Relaxed structures from a DFT study of Zn at the Σ7 (321)[-111] symmetric tilt grain boundary in bcc Mo

They can include metastable forms and reference structures, such as a clean host or a free molecule. Learned potentials proposed many of the starting structures, and made any amorphous part.

A periodic cell (Mo150Zn), relaxed in r2SCAN with the first 20 atoms held:
151
Lattice="7.2764 6.8065 0 -6.3669 6.8065 0 0 0 25.7458" pbc="T T T"
Mo -0.894 1.156 0.536
Mo -4.533 7.961 0.536
Mo -1.804 7.962 0.536
Mo 0.925 7.962 0.536
Mo 3.654 7.962 0.536
Mo -1.869 3.673 0.943
Mo 0.859 3.672 0.943
Mo 3.588 3.673 0.943
Mo -0.05 10.479 0.943
Mo 2.678 10.479 0.943
Mo 0.036 1.312 23.963
Mo -3.602 8.119 23.963
Mo -0.873 8.119 23.963
Mo 1.855 8.119 23.963
Mo 4.584 8.119 23.963
Mo -2.767 5.698 24.999
Mo -0.039 5.698 24.999
Mo 2.69 5.698 24.999
Mo 5.419 5.698 24.999
Mo 1.78 12.504 24.999
Mo -5.461 6.007 2.028
Mo -2.733 6.009 2.028
Mo -0.004 6.01 2.029
Mo 2.726 6.009 2.027
Mo 5.456 6.009 2.027
Mo -0.008 1.702 2.878
Mo -3.645 8.509 2.877
Mo -0.915 8.51 2.876
Mo 1.812 8.511 2.878
Mo 4.54 8.51 2.882
Mo -3.636 4.092 3.615
Mo -0.907 4.092 3.612
Mo 1.824 4.09 3.611
Mo -1.812 10.899 3.612
Mo 0.916 10.898 3.615
Mo -4.559 6.531 4.511
Mo -1.83 6.532 4.51
Mo 0.9 6.532 4.506
Mo 3.629 6.532 4.507
Mo 6.359 6.53 4.512
Mo -1.828 2.171 5.339
Mo 0.904 2.17 5.337
Mo -2.727 8.977 5.33
Mo 0 8.981 5.338
Mo 2.719 8.981 5.345
Mo 2.744 4.594 6.146
Mo -2.728 4.595 6.158
Mo 0.004 4.594 6.151
Mo -0.896 11.401 6.153
Mo 1.827 11.4 6.165
Mo 0.004 0.229 7.014
Mo -3.634 7.039 7.012
Mo -0.906 7.042 7.006
Mo 1.823 7.05 7.009
Mo 4.552 7.042 7.011
Mo -0.916 2.659 7.85
Mo 1.851 2.655 7.835
Mo -1.788 9.466 7.843
Mo 0.911 9.48 7.886
Mo 3.639 9.479 7.885
Mo 0.924 5.094 8.605
Mo 3.675 5.088 8.633
Mo -4.533 5.076 8.677
Mo -1.814 5.095 8.65
Mo 0.02 11.883 8.669
Mo -5.43 7.536 9.524
Mo -2.693 7.53 9.523
Mo 5.465 7.539 9.528
Mo 0.004 7.567 9.53
Mo 2.748 7.589 9.511
Mo -0.02 3.106 10.247
Mo 2.852 3.116 10.319
Mo -2.704 3.113 10.5
Mo -0.864 9.927 10.504
Mo 1.848 9.937 10.523
Mo 1.839 5.681 10.957
Mo -3.646 5.536 11.074
Mo -0.903 5.517 11.058
Mo 4.538 5.574 11.052
Mo 0.883 12.37 11.074
Mo -0.821 1.178 12.144
Mo -4.481 7.919 12.09
Mo -1.761 7.943 12.111
Mo 0.978 7.953 12.136
Mo 3.728 7.957 12.128
Zn 1.314 3.652 12.249
Mo -2.731 5.646 13.41
Mo 2.703 5.603 13.418
Mo 5.421 5.641 13.396
Mo -0.024 5.675 13.427
Mo 1.796 12.444 13.402
Mo -1.847 3.122 13.911
Mo -2.718 9.909 13.904
Mo -0.006 9.93 13.852
Mo 2.743 9.93 13.869
Mo 0.788 3.058 14.432
Mo -1.841 7.59 14.94
Mo 0.883 7.587 14.933
Mo 3.598 7.576 14.923
Mo -4.577 7.543 14.978
Mo 6.311 7.545 14.967
Mo -3.651 5.1 15.787
Mo -0.951 5.123 15.843
Mo 1.809 5.103 15.836
Mo 4.531 5.08 15.79
Mo 0.889 11.892 15.781
Mo -0.934 9.508 16.545
Mo 1.788 9.514 16.533
Mo 2.74 2.686 16.627
Mo 4.502 9.509 16.551
Mo -0.062 2.679 16.683
Mo -0.011 7.082 17.445
Mo 2.719 7.076 17.436
Mo 5.433 7.058 17.444
Mo -5.468 7.054 17.463
Mo -2.741 7.077 17.455
Mo -1.838 4.64 18.296
Mo 0.903 4.642 18.307
Mo 3.636 4.633 18.287
Mo -0.009 11.436 18.275
Mo 2.719 11.435 18.274
Mo -0.94 2.212 19.124
Mo 1.809 2.216 19.12
Mo -1.821 9.023 19.112
Mo 0.896 9.026 19.088
Mo 3.615 9.021 19.093
Mo -3.647 6.582 19.957
Mo -0.918 6.586 19.954
Mo 1.813 6.585 19.952
Mo 4.536 6.579 19.953
Mo 0.9 13.38 19.953
Mo -2.739 4.161 20.826
Mo -0.005 4.162 20.83
Mo 2.727 4.158 20.826
Mo -0.911 10.964 20.819
Mo 1.815 10.964 20.816
Mo 0.903 1.751 21.599
Mo -2.731 8.557 21.596
Mo -0.002 8.557 21.592
Mo 2.72 8.558 21.587
Mo 5.448 8.555 21.589
Mo -4.559 6.091 22.456
Mo -1.829 6.092 22.456
Mo 0.9 6.092 22.456
Mo 3.629 6.092 22.455
Mo 6.358 6.09 22.453
Mo -0.921 3.719 23.427
Mo 1.809 3.721 23.427
Mo -1.829 10.526 23.426
Mo 0.898 10.526 23.424
Mo 3.626 10.526 23.422

A periodic cell (Mo149Zn), relaxed in r2SCAN with the first 20 atoms held:
150
Lattice="7.2764 6.8065 0 -6.3669 6.8065 0 0 0 25.7458" pbc="T T T"
Mo -0.894 1.156 0.536
Mo -4.533 7.961 0.536
Mo -1.804 7.962 0.536
Mo 0.925 7.962 0.536
Mo 3.654 7.962 0.536
Mo -1.869 3.673 0.943
Mo 0.859 3.672 0.943
Mo 3.588 3.673 0.943
Mo -0.05 10.479 0.943
Mo 2.678 10.479 0.943
Mo 0.036 1.312 23.963
Mo -3.602 8.119 23.963
Mo -0.873 8.119 23.963
Mo 1.855 8.119 23.963
Mo 4.584 8.119 23.963
Mo -2.767 5.698 24.999
Mo -0.039 5.698 24.999
Mo 2.69 5.698 24.999
Mo 5.419 5.698 24.999
Mo 1.78 12.504 24.999
Mo -5.474 5.999 2.043
Mo -2.745 6 2.042
Mo -0.016 5.999 2.043
Mo 2.714 6 2.042
Mo 5.441 6 2.044
Mo -0.02 1.689 2.897
Mo -3.657 8.495 2.897
Mo -0.929 8.495 2.896
Mo 1.8 8.494 2.897
Mo 4.529 8.495 2.897
Mo -3.648 4.075 3.635
Mo -0.92 4.075 3.636
Mo 1.809 4.074 3.636
Mo -1.829 10.881 3.636
Mo 0.9 10.882 3.636
Mo -4.576 6.51 4.537
Mo -1.849 6.509 4.538
Mo 0.881 6.511 4.537
Mo 3.609 6.511 4.537
Mo 6.339 6.51 4.537
Mo -1.846 2.146 5.373
Mo 0.883 2.146 5.371
Mo -2.757 8.952 5.372
Mo -0.027 8.952 5.371
Mo 2.702 8.953 5.372
Mo -2.746 4.564 6.192
Mo -0.018 4.563 6.192
Mo 2.71 4.564 6.19
Mo -0.926 11.373 6.189
Mo 1.803 11.371 6.19
Mo -0.931 7.006 7.046
Mo 1.797 7.008 7.047
Mo 4.527 7.008 7.048
Mo -0.019 0.204 7.051
Mo -3.659 7.008 7.052
Mo -0.931 2.627 7.917
Mo 1.8 2.63 7.923
Mo -1.84 9.435 7.913
Mo 0.886 9.436 7.914
Mo 3.616 9.435 7.917
Mo -4.561 5.036 8.699
Mo -1.835 5.037 8.701
Mo 0.893 5.04 8.702
Mo 3.621 5.042 8.693
Mo -0.012 11.849 8.697
Mo -5.467 7.508 9.566
Mo -2.734 7.504 9.561
Mo -0.011 7.505 9.559
Mo 2.715 7.511 9.561
Mo 5.443 7.507 9.565
Mo -2.732 3.074 10.534
Mo -0.01 3.072 10.524
Mo 2.733 3.078 10.524
Mo -0.91 9.888 10.507
Mo 1.818 9.88 10.521
Mo -3.687 5.487 11.094
Mo -0.96 5.494 11.1
Mo 1.769 5.487 11.096
Mo 4.498 5.498 11.079
Mo 0.868 12.301 11.093
Mo -0.888 1.097 12.124
Mo -4.519 7.924 12.117
Mo -1.802 7.904 12.099
Mo 0.922 7.926 12.116
Mo 3.652 7.904 12.13
Mo 5.415 5.595 13.407
Mo -2.76 5.671 13.41
Mo -0.028 5.693 13.418
Mo 2.691 5.699 13.411
Mo 1.787 12.485 13.411
Mo -1.769 3.141 13.811
Mo 0.849 3.189 13.797
Mo 0.088 9.923 13.833
Zn -2.728 9.956 13.757
Mo 2.746 9.963 13.81
Mo -1.806 7.628 14.929
Mo 0.928 7.622 14.93
Mo 3.647 7.622 14.913
Mo 6.364 7.609 14.901
Mo -4.519 7.676 14.886
Mo -3.628 5.128 15.761
Mo -0.904 5.129 15.769
Mo 1.833 5.122 15.781
Mo 4.548 5.114 15.772
Mo 0.929 11.938 15.766
Mo 0.001 2.736 16.508
Mo 2.734 2.736 16.537
Mo -0.905 9.549 16.522
Mo 1.829 9.544 16.519
Mo 4.555 9.545 16.507
Mo -5.436 7.111 17.397
Mo -2.703 7.108 17.408
Mo 0.026 7.105 17.416
Mo 2.754 7.109 17.413
Mo 5.482 7.104 17.406
Mo -1.801 4.665 18.243
Mo 0.927 4.67 18.246
Mo 0.024 11.474 18.246
Mo 2.751 11.474 18.244
Mo 3.661 4.668 18.259
Mo -0.897 2.248 19.062
Mo 1.831 2.247 19.062
Mo -1.805 9.053 19.071
Mo 0.921 9.053 19.063
Mo 3.653 9.051 19.064
Mo -3.624 6.612 19.916
Mo -0.895 6.608 19.926
Mo 1.833 6.609 19.927
Mo 4.565 6.61 19.922
Mo 0.925 13.418 19.919
Mo -2.714 4.18 20.79
Mo 0.015 4.176 20.791
Mo 2.744 4.179 20.791
Mo -0.89 10.986 20.794
Mo 1.837 10.986 20.79
Mo 0.915 1.767 21.574
Mo -2.724 8.575 21.572
Mo 0.008 8.575 21.574
Mo 2.737 8.575 21.574
Mo 5.465 8.574 21.572
Mo -4.546 6.105 22.435
Mo -1.818 6.104 22.433
Mo 0.912 6.104 22.438
Mo 3.64 6.104 22.436
Mo 6.369 6.104 22.436
Mo -0.917 3.727 23.404
Mo 1.812 3.727 23.405
Mo -1.826 10.534 23.405
Mo 0.904 10.534 23.407
Mo 3.632 10.534 23.407

A slab (Mo149Zn), relaxed in r2SCAN with the first 20 atoms held:
150
Lattice="7.2764 6.8065 0 -6.3669 6.8065 0 0 0 37.22" pbc="T T F"
Mo 0.014 1.483 17.141
Mo -3.624 8.29 17.141
Mo -0.895 8.29 17.141
Mo 1.833 8.29 17.141
Mo 4.562 8.29 17.141
Mo -2.746 5.765 18.059
Mo -0.018 5.765 18.059
Mo 2.711 5.765 18.059
Mo 5.44 5.765 18.059
Mo 1.801 12.571 18.059
Mo -0.871 1.008 19.441
Mo -4.51 7.814 19.441
Mo -1.781 7.814 19.441
Mo 0.948 7.814 19.441
Mo 3.676 7.814 19.441
Mo -1.858 3.556 19.504
Mo 0.871 3.555 19.504
Mo 3.599 3.556 19.504
Mo -0.039 10.362 19.504
Mo 2.69 10.362 19.504
Zn 2.702 5.783 6.397
Mo -2.733 5.77 6.507
Mo -0.102 5.781 6.525
Mo 5.529 5.778 6.512
Mo 1.828 12.572 6.511
Mo -1.841 3.377 7.248
Mo -0.027 10.19 7.246
Mo 2.691 10.193 7.246
Mo 0.93 3.426 7.256
Mo -2.706 10.149 7.255
Mo -0.881 0.959 7.952
Mo 0.956 7.711 7.958
Mo -4.536 7.757 7.95
Mo -1.811 7.774 7.962
Mo 3.687 7.783 7.977
Mo -3.592 5.33 8.831
Mo -0.884 5.325 8.826
Mo 4.556 5.337 8.785
Mo 0.956 12.138 8.833
Mo 1.837 5.321 8.875
Mo 0.042 2.889 9.648
Mo -2.685 2.89 9.654
Mo 2.785 2.897 9.652
Mo -0.854 9.706 9.653
Mo 1.866 9.704 9.658
Mo -5.415 7.273 10.504
Mo -2.692 7.281 10.502
Mo 0.033 7.284 10.498
Mo 2.767 7.27 10.502
Mo 5.495 7.271 10.503
Mo 0.933 4.831 11.348
Mo -1.8 4.833 11.377
Mo 3.663 4.83 11.368
Mo 0.012 11.64 11.361
Mo 2.748 11.637 11.373
Mo -0.894 2.407 12.193
Mo 1.833 2.408 12.198
Mo -1.804 9.209 12.204
Mo 0.925 9.21 12.201
Mo 3.652 9.203 12.195
Mo -3.627 6.78 13.044
Mo -0.894 6.773 13.034
Mo 1.831 6.778 13.031
Mo 4.56 6.779 13.038
Mo 0.923 13.586 13.039
Mo -2.711 4.348 13.894
Mo 0.016 4.346 13.906
Mo 2.742 4.348 13.887
Mo -0.89 11.155 13.892
Mo 1.836 11.153 13.892
Mo 0.921 1.927 14.705
Mo -2.715 8.733 14.703
Mo 0.013 8.732 14.705
Mo 2.741 8.733 14.704
Mo 5.468 8.731 14.706
Mo -4.545 6.285 15.543
Mo -1.818 6.285 15.546
Mo 0.913 6.285 15.543
Mo 3.639 6.284 15.542
Mo 6.37 6.285 15.542
Mo -0.892 3.864 16.469
Mo 1.839 3.863 16.479
Mo -1.803 10.671 16.471
Mo 0.925 10.67 16.473
Mo 3.654 10.669 16.474
Mo -2.743 5.806 20.867
Mo -0.014 5.806 20.866
Mo 2.714 5.807 20.866
Mo 5.443 5.806 20.866
Mo 1.805 12.613 20.866
Mo 0.012 1.525 21.753
Mo -3.626 8.331 21.753
Mo -0.897 8.331 21.753
Mo 1.831 8.331 21.753
Mo 4.56 8.331 21.753
Mo -3.62 3.9 22.44
Mo -0.891 3.9 22.44
Mo 1.837 3.9 22.44
Mo -1.801 10.706 22.44
Mo 0.928 10.706 22.44
Mo -4.553 6.324 23.367
Mo -1.824 6.324 23.367
Mo 0.905 6.324 23.367
Mo 3.634 6.324 23.367
Mo 6.362 6.324 23.367
Mo -1.82 1.963 24.191
Mo 0.908 1.963 24.191
Mo -2.73 8.769 24.191
Mo -0.001 8.769 24.191
Mo 2.727 8.769 24.191
Mo -2.723 4.377 25.006
Mo 0.006 4.377 25.006
Mo 2.735 4.377 25.006
Mo -0.904 11.183 25.006
Mo 1.825 11.183 25.006
Mo -6.363 6.808 25.86
Mo -3.634 6.808 25.86
Mo -0.905 6.808 25.86
Mo 1.823 6.808 25.86
Mo 4.552 6.808 25.86
Mo -0.883 2.444 26.723
Mo 1.845 2.444 26.723
Mo -1.793 9.25 26.723
Mo 0.936 9.25 26.723
Mo 3.665 9.25 26.723
Mo -4.512 4.869 27.569
Mo -1.783 4.869 27.569
Mo 0.946 4.869 27.569
Mo 3.674 4.869 27.569
Mo 0.036 11.675 27.569
Mo -5.427 7.304 28.403
Mo -2.698 7.304 28.403
Mo 0.03 7.304 28.403
Mo 2.759 7.304 28.403
Mo 5.488 7.304 28.403
Mo -2.721 2.923 29.271
Mo 0.007 2.923 29.271
Mo 2.736 2.923 29.271
Mo -0.902 9.729 29.271
Mo 1.826 9.729 29.271
Mo -3.681 5.348 29.976
Mo -0.953 5.348 29.976
Mo 1.776 5.348 29.976
Mo 4.505 5.348 29.976
Mo 0.866 12.154 29.976
Mo -4.562 7.746 30.72
Mo -1.834 7.746 30.72
Mo 0.895 7.746 30.72
Mo 3.624 7.746 30.72
Mo 6.353 7.746 30.72

A slab (Mo150Zn), relaxed in r2SCAN with the first 20 atoms held:
151
Lattice="7.2764 6.8065 0 -6.3669 6.8065 0 0 0 37.22" pbc="T T F"
Mo 0.014 1.483 17.141
Mo -3.624 8.29 17.141
Mo -0.895 8.29 17.141
Mo 1.833 8.29 17.141
Mo 4.562 8.29 17.141
Mo -2.746 5.765 18.059
Mo -0.018 5.765 18.059
Mo 2.711 5.765 18.059
Mo 5.44 5.765 18.059
Mo 1.801 12.571 18.059
Mo -0.871 1.008 19.441
Mo -4.51 7.814 19.441
Mo -1.781 7.814 19.441
Mo 0.948 7.814 19.441
Mo 3.676 7.814 19.441
Mo -1.858 3.556 19.504
Mo 0.871 3.555 19.504
Mo 3.599 3.556 19.504
Mo -0.039 10.362 19.504
Mo 2.69 10.362 19.504
Zn 0.011 1.378 5.678
Mo -2.744 5.761 6.485
Mo -0.013 5.773 6.499
Mo 2.742 5.789 6.519
Mo 5.499 5.849 6.477
Mo 1.827 12.563 6.473
Mo -1.837 3.36 7.211
Mo 0.895 3.401 7.227
Mo 3.627 3.393 7.239
Mo -0.031 10.203 7.237
Mo 2.709 10.16 7.251
Mo -4.515 7.752 7.904
Mo -1.805 7.768 7.947
Mo 6.342 7.736 8.034
Mo 0.906 7.76 7.954
Mo 3.621 7.755 7.979
Mo -3.59 5.322 8.816
Mo -0.871 5.329 8.805
Mo 1.862 5.337 8.831
Mo 4.573 5.314 8.834
Mo 0.952 12.133 8.822
Mo -2.694 2.91 9.666
Mo 0.045 2.899 9.657
Mo 2.769 2.895 9.651
Mo -0.865 9.71 9.653
Mo 1.857 9.711 9.659
Mo -5.414 7.269 10.507
Mo -2.7 7.274 10.489
Mo 0.027 7.274 10.497
Mo 2.755 7.272 10.501
Mo 5.486 7.267 10.511
Mo -1.807 4.833 11.369
Mo 0.92 4.831 11.364
Mo 3.654 4.831 11.364
Mo 0.015 11.641 11.371
Mo 2.743 11.643 11.372
Mo -0.896 2.402 12.198
Mo 1.834 2.404 12.198
Mo -1.806 9.209 12.199
Mo 0.921 9.208 12.201
Mo 3.65 9.211 12.2
Mo -3.627 6.78 13.041
Mo -0.902 6.78 13.037
Mo 1.827 6.78 13.039
Mo 4.554 6.781 13.042
Mo 0.919 13.588 13.039
Mo -2.712 4.348 13.891
Mo 0.015 4.349 13.892
Mo 2.741 4.346 13.896
Mo -0.894 11.154 13.892
Mo 1.835 11.154 13.892
Mo 0.92 1.927 14.704
Mo -2.718 8.735 14.705
Mo 0.01 8.735 14.706
Mo 2.738 8.735 14.709
Mo 5.469 8.735 14.705
Mo -4.545 6.285 15.542
Mo -1.817 6.285 15.543
Mo 0.91 6.285 15.543
Mo 3.64 6.285 15.543
Mo 6.368 6.284 15.545
Mo -0.895 3.864 16.474
Mo 1.835 3.864 16.471
Mo -1.804 10.669 16.475
Mo 0.924 10.67 16.474
Mo 3.653 10.671 16.475
Mo -2.749 5.811 20.866
Mo -0.02 5.811 20.866
Mo 2.709 5.81 20.867
Mo 5.437 5.811 20.867
Mo 1.799 12.617 20.866
Mo 0.006 1.531 21.751
Mo -3.632 8.338 21.751
Mo -0.904 8.338 21.751
Mo 1.825 8.338 21.751
Mo 4.554 8.338 21.751
Mo -3.628 3.907 22.439
Mo -0.899 3.907 22.439
Mo 1.83 3.907 22.439
Mo -1.808 10.714 22.439
Mo 0.921 10.714 22.439
Mo -4.561 6.333 23.366
Mo -1.832 6.333 23.366
Mo 0.897 6.333 23.366
Mo 3.625 6.333 23.366
Mo 6.354 6.333 23.366
Mo -1.829 1.972 24.189
Mo 0.9 1.972 24.189
Mo -2.739 8.779 24.189
Mo -0.01 8.778 24.189
Mo 2.719 8.778 24.189
Mo -2.732 4.387 25.005
Mo -0.004 4.387 25.005
Mo 2.725 4.387 25.005
Mo -0.913 11.193 25.005
Mo 1.816 11.193 25.005
Mo -0.006 0.013 25.858
Mo -3.644 6.819 25.858
Mo -0.915 6.819 25.858
Mo 1.813 6.819 25.858
Mo 4.542 6.819 25.858
Mo -0.894 2.455 26.72
Mo 1.835 2.455 26.72
Mo -1.803 9.261 26.72
Mo 0.925 9.261 26.721
Mo 3.654 9.261 26.72
Mo -4.523 4.88 27.567
Mo -1.794 4.88 27.567
Mo 0.935 4.88 27.567
Mo 3.663 4.88 27.567
Mo 0.025 11.687 27.567
Mo -5.438 7.316 28.401
Mo -2.71 7.316 28.401
Mo 0.019 7.316 28.401
Mo 2.748 7.316 28.401
Mo 5.476 7.316 28.401
Mo -2.733 2.935 29.269
Mo -0.004 2.936 29.269
Mo 2.724 2.936 29.269
Mo -0.914 9.742 29.269
Mo 1.815 9.742 29.269
Mo -3.693 5.36 29.973
Mo -0.964 5.36 29.973
Mo 1.764 5.36 29.973
Mo 4.493 5.36 29.973
Mo 0.855 12.167 29.973
Mo -4.574 7.759 30.717
Mo -1.846 7.759 30.717
Mo 0.883 7.759 30.717
Mo 3.611 7.759 30.717
Mo 6.34 7.759 30.717

A slab (Mo149Zn), relaxed in r2SCAN with the first 20 atoms held:
150
Lattice="7.2764 6.8065 0 -6.3669 6.8065 0 0 0 37.22" pbc="T T F"
Mo 0.014 1.483 17.141
Mo -3.624 8.29 17.141
Mo -0.895 8.29 17.141
Mo 1.833 8.29 17.141
Mo 4.562 8.29 17.141
Mo -2.746 5.765 18.059
Mo -0.018 5.765 18.059
Mo 2.711 5.765 18.059
Mo 5.44 5.765 18.059
Mo 1.801 12.571 18.059
Mo -0.871 1.008 19.441
Mo -4.51 7.814 19.441
Mo -1.781 7.814 19.441
Mo 0.948 7.814 19.441
Mo 3.676 7.814 19.441
Mo -1.858 3.556 19.504
Mo 0.871 3.555 19.504
Mo 3.599 3.556 19.504
Mo -0.039 10.362 19.504
Mo 2.69 10.362 19.504
Mo -2.736 5.774 6.504
Mo -0.007 5.774 6.504
Mo 2.722 5.774 6.504
Mo 5.45 5.774 6.504
Mo 1.812 12.58 6.504
Mo -1.854 3.374 7.246
Mo 0.875 3.374 7.246
Mo 3.604 3.374 7.246
Mo -0.035 10.181 7.246
Mo 2.694 10.181 7.246
Mo -4.538 7.757 7.955
Mo -1.809 7.757 7.955
Mo 0.919 7.757 7.955
Mo 3.648 7.757 7.955
Mo 6.377 7.757 7.955
Mo -3.601 5.328 8.821
Mo -0.873 5.328 8.821
Mo 1.856 5.328 8.821
Mo 4.585 5.328 8.821
Mo 0.946 12.134 8.821
Mo -2.688 2.897 9.653
Mo 0.041 2.897 9.653
Mo 2.769 2.897 9.653
Mo -0.869 9.704 9.653
Mo 1.86 9.704 9.653
Mo -5.424 7.27 10.501
Mo -2.696 7.27 10.501
Mo 0.033 7.27 10.501
Mo 2.762 7.27 10.501
Mo 5.49 7.27 10.501
Mo -1.808 4.831 11.369
Mo 0.921 4.831 11.369
Mo 3.65 4.831 11.37
Mo 0.012 11.638 11.369
Mo 2.74 11.638 11.369
Mo -0.899 2.402 12.2
Mo 1.83 2.402 12.2
Mo -1.809 9.208 12.2
Mo 0.92 9.208 12.2
Mo 3.649 9.208 12.2
Mo -3.631 6.78 13.039
Mo -0.902 6.78 13.039
Mo 1.827 6.78 13.039
Mo 4.555 6.779 13.039
Mo 0.917 13.586 13.039
Mo -2.714 4.347 13.892
Mo 0.014 4.347 13.892
Mo 2.743 4.347 13.891
Mo -0.895 11.154 13.892
Mo 1.833 11.154 13.892
Mo 0.92 1.928 14.705
Mo -2.719 8.734 14.705
Mo 0.01 8.734 14.705
Mo 2.739 8.734 14.705
Mo 5.467 8.734 14.705
Mo -4.546 6.285 15.543
Mo -1.817 6.285 15.542
Mo 0.912 6.285 15.542
Mo 3.64 6.285 15.542
Mo 6.369 6.285 15.542
Mo -0.895 3.864 16.473
Mo 1.833 3.865 16.474
Mo -1.804 10.67 16.473
Mo 0.924 10.671 16.473
Mo 3.653 10.671 16.473
Mo -2.746 5.809 20.866
Mo -0.022 5.811 20.866
Mo 2.711 5.809 20.863
Mo 5.438 5.809 20.865
Mo 1.803 12.617 20.864
Mo 0.011 1.528 21.752
Mo -3.63 8.334 21.754
Mo -0.901 8.336 21.752
Mo 1.828 8.336 21.751
Mo 4.559 8.336 21.751
Mo -3.623 3.906 22.44
Mo -0.894 3.905 22.437
Mo 1.832 3.904 22.425
Mo -1.808 10.712 22.442
Mo 0.926 10.713 22.439
Mo -4.553 6.329 23.367
Mo -1.828 6.332 23.366
Mo 0.905 6.328 23.368
Mo 3.629 6.331 23.367
Mo 6.361 6.33 23.366
Mo -1.824 1.969 24.192
Mo 0.905 1.975 24.195
Mo -2.733 8.783 24.193
Mo -0.003 8.78 24.186
Mo 2.727 8.778 24.187
Mo -2.717 4.383 25.006
Mo 0.007 4.39 25.007
Mo 2.736 4.389 25.017
Mo -0.901 11.192 24.998
Mo 1.818 11.193 25.013
Mo 4.546 6.82 25.849
Mo 0 0.013 25.855
Mo -3.638 6.817 25.859
Mo -0.909 6.823 25.86
Mo 1.817 6.827 25.856
Mo -0.888 2.45 26.727
Mo 1.834 2.452 26.725
Mo -1.793 9.263 26.717
Mo 0.938 9.255 26.712
Mo 3.666 9.264 26.72
Mo 3.667 4.872 27.518
Mo -4.51 4.884 27.554
Mo -1.787 4.882 27.573
Mo 0.937 4.88 27.569
Mo 0.004 11.695 27.582
Mo -5.422 7.325 28.4
Mo -2.697 7.317 28.402
Mo 0.032 7.322 28.389
Mo 2.783 7.285 28.412
Mo 5.487 7.314 28.39
Mo -0.889 9.729 29.25
Mo -2.735 2.95 29.281
Mo 0.001 2.939 29.281
Mo 2.748 2.977 29.25
Mo 1.825 9.746 29.256
Mo 0.924 12.152 29.948
Mo -3.694 5.371 29.99
Mo -0.94 5.365 29.978
Mo 1.737 5.38 29.962
Zn 4.512 5.304 30.145
Mo 6.294 7.702 30.685
Mo -4.573 7.769 30.698
Mo -1.817 7.754 30.7
Mo 0.909 7.803 30.712
Mo 3.568 7.825 30.713
